Relaxed structures: KIrS2

One point defect at a time was put into KIrS2: K vacancy; Ir vacancy; S interstitial. The perfect cell has 28 atoms. Its lattice was held, and the atoms relaxed.

A neutral K vacancy in KIrS2 (R-3m), 28-atom cell, relaxed in r2SCAN:
{"group": "R-3", "cell": {"a": 9.809, "c": 20.122}, "sites": [["Ir", "3b", 0, 0, 0.5], ["Ir", "18f", 0.0466, 0.8086, 0.1675], ["K", "18f", 0.0568, 0.8048, 0.6665], ["S", "6c", 0, 0, 0.2238], ["S", "18f", 0.047, 0.8126, 0.8879], ["S", "18f", 0.0474, 0.8099, 0.4444]]}

A neutral K vacancy in KIrS2 (R-3m), 28-atom cell, relaxed in PBEsol:
{"group": "R-3", "cell": {"a": 9.792, "c": 19.692}, "sites": [["Ir", "3b", 0, 0, 0.5], ["Ir", "18f", 0.0467, 0.8086, 0.1675], ["K", "18f", 0.0562, 0.8052, 0.6665], ["S", "6c", 0, 0, 0.223], ["S", "18f", 0.0471, 0.8124, 0.8875], ["S", "18f", 0.0474, 0.8098, 0.445]]}

A neutral Ir vacancy in KIrS2 (R-3m), 28-atom cell, spin-polarized, relaxed in r2SCAN:
{"group": "R-3", "cell": {"a": 9.809, "c": 20.122}, "sites": [["Ir", "18f", 0.0494, 0.8089, 0.666], ["K", "3b", 0, 0, 0.5], ["K", "18f", 0.0562, 0.8244, 0.161], ["S", "6c", 0, 0, 0.2796], ["S", "18f", 0.0475, 0.8079, 0.3902], ["S", "18f", 0.0552, 0.7908, 0.9401]]}

A neutral Ir vacancy in KIrS2 (R-3m), 28-atom cell, spin-polarized, relaxed in PBEsol:
{"group": "R-3", "cell": {"a": 9.792, "c": 19.692}, "sites": [["Ir", "18f", 0.0492, 0.8094, 0.6661], ["K", "3b", 0, 0, 0.5], ["K", "18f", 0.0558, 0.8234, 0.1607], ["S", "6c", 0, 0, 0.28], ["S", "18f", 0.0481, 0.8084, 0.3895], ["S", "18f", 0.0545, 0.7907, 0.9401]]}

A neutral S interstitial in KIrS2 (R-3m), 28-atom cell, relaxed in r2SCAN:
{"group": "R3", "cell": {"a": 9.809, "c": 20.122}, "sites": [["Ir", "3a", 0, 0, 0.2122], ["Ir", "9b", 0.0472, 0.8099, 0.8787], ["Ir", "9b", 0.1438, 0.4271, 0.2116], ["K", "3a", 0, 0, 0.7119], ["K", "9b", 0.036, 0.6079, 0.0437], ["K", "9b", 0.1288, 0.4332, 0.7124], ["S", "3a", 0, 0, 0.3981], ["S", "3a", 0, 0, 0.4975], ["S", "3a", 0, 0, 0.9351], ["S", "9b", 0.0439, 0.8087, 0.1568], ["S", "9b", 0.0553, 0.8159, 0.5989], ["S", "9b", 0.1403, 0.4299, 0.4901], ["S", "9b", 0.1447, 0.4296, 0.9339]]}

A neutral S interstitial in KIrS2 (R-3m), 28-atom cell, relaxed in PBEsol:
{"group": "R3", "cell": {"a": 9.792, "c": 19.692}, "sites": [["Ir", "3a", 0, 0, 0.2131], ["Ir", "9b", 0.0472, 0.8099, 0.8789], ["Ir", "9b", 0.1437, 0.427, 0.2112], ["K", "3a", 0, 0, 0.7114], ["K", "9b", 0.0361, 0.6086, 0.0449], ["K", "9b", 0.1297, 0.4329, 0.7125], ["S", "3a", 0, 0, 0.3941], ["S", "3a", 0, 0, 0.4965], ["S", "3a", 0, 0, 0.9345], ["S", "9b", 0.0438, 0.8095, 0.1578], ["S", "9b", 0.0544, 0.8155, 0.598], ["S", "9b", 0.1406, 0.4303, 0.4908], ["S", "9b", 0.1438, 0.429, 0.9338]]}
